Relaxed structures: Pm-3m YbHg(110) on Fm-3m Cu(100)

2 cells of YbHg(110) on 6 of Cu(100), with [1-10] along [011]; the film is strained by +4.1% and −1.9% in the plane and −1.4% along its normal. The learned potential PET-MAD placed the film on the substrate, for up to three pairs of terminations. DFT then relaxed up to 6 Å on each side of the interface, with the rest of the substrate held and the rest of the film rigid, and the same atoms of each slab alone.

The interface (42 Cu, 10 Hg and 10 Yb atoms), relaxed in r2SCAN+rVV10:
62
Lattice="5.0479 0 0 0 7.5718 0 0 0 38.4" pbc="T T F"
Cu 0 2.523 7.38
Cu 2.524 2.523 7.38
Cu 0 5.047 7.38
Cu 2.524 5.047 7.38
Cu 0 7.57 7.38
Cu 2.524 7.57 7.38
Cu 1.261 1.261 9.098
Cu 3.785 1.261 9.098
Cu 1.261 3.784 9.098
Cu 3.785 3.784 9.098
Cu 1.261 6.308 9.098
Cu 3.785 6.308 9.098
Cu 0.001 0.001 10.875
Cu 2.525 0.001 10.875
Cu 0.001 2.525 10.875
Cu 2.525 2.525 10.875
Cu 0.001 5.049 10.875
Cu 2.525 5.049 10.875
Cu 1.262 1.262 12.629
Cu 3.786 1.262 12.629
Cu 1.262 3.786 12.629
Cu 3.786 3.786 12.629
Cu 1.262 6.31 12.629
Cu 3.786 6.31 12.629
Cu 2.529 2.532 14.41
Cu 5.044 2.531 14.41
Cu 2.526 5.048 14.415
Cu 5.047 5.048 14.415
Cu 2.529 7.564 14.41
Cu 5.044 7.564 14.41
Cu 1.263 1.262 16.135
Cu 3.786 1.262 16.185
Cu 1.263 3.8 16.196
Cu 3.787 3.794 16.208
Cu 1.264 6.295 16.197
Cu 3.787 6.302 16.208
Cu 0.015 0.013 17.921
Cu 2.51 0.013 17.922
Cu 0.016 2.51 17.921
Cu 2.51 2.512 17.922
Cu 2.547 5.048 18.015
Cu 5.031 5.047 18.015
Hg 1.266 1.259 20.081
Yb 3.79 3.191 20.337
Hg 1.266 5.042 20.33
Yb 3.79 6.895 20.336
Yb 1.268 3.128 22.84
Yb 1.268 6.959 22.84
Hg 3.792 1.257 22.865
Hg 3.792 5.043 22.893
Hg 1.268 1.257 25.402
Yb 3.792 3.15 25.402
Hg 1.268 5.043 25.402
Yb 3.792 6.936 25.402
Yb 1.266 3.147 28.014
Yb 1.266 6.933 28.014
Hg 3.794 1.26 28.177
Hg 3.794 5.045 28.177
Hg 1.264 1.256 30.558
Hg 1.264 5.042 30.558
Yb 3.79 3.15 30.844
Yb 3.79 6.936 30.844

The strained slab of Pm-3m YbHg(110) alone (10 Hg and 10 Yb atoms), relaxed in r2SCAN+rVV10:
20
Lattice="5.0479 0 0 0 7.5718 0 0 0 24" pbc="T T F"
Yb 3.801 3.152 6.82
Yb 3.801 6.938 6.82
Hg 1.277 1.259 7.021
Hg 1.277 5.045 7.021
Hg 3.802 1.259 9.387
Hg 3.802 5.045 9.387
Yb 1.278 3.152 9.47
Yb 1.278 6.938 9.47
Hg 1.278 1.26 11.994
Yb 3.802 3.152 11.994
Hg 1.278 5.045 11.994
Yb 3.802 6.938 11.994
Yb 1.277 3.15 14.605
Yb 1.277 6.935 14.605
Hg 3.804 1.262 14.768
Hg 3.804 5.048 14.768
Hg 1.274 1.258 17.149
Hg 1.274 5.044 17.149
Yb 3.8 3.152 17.435
Yb 3.8 6.938 17.435
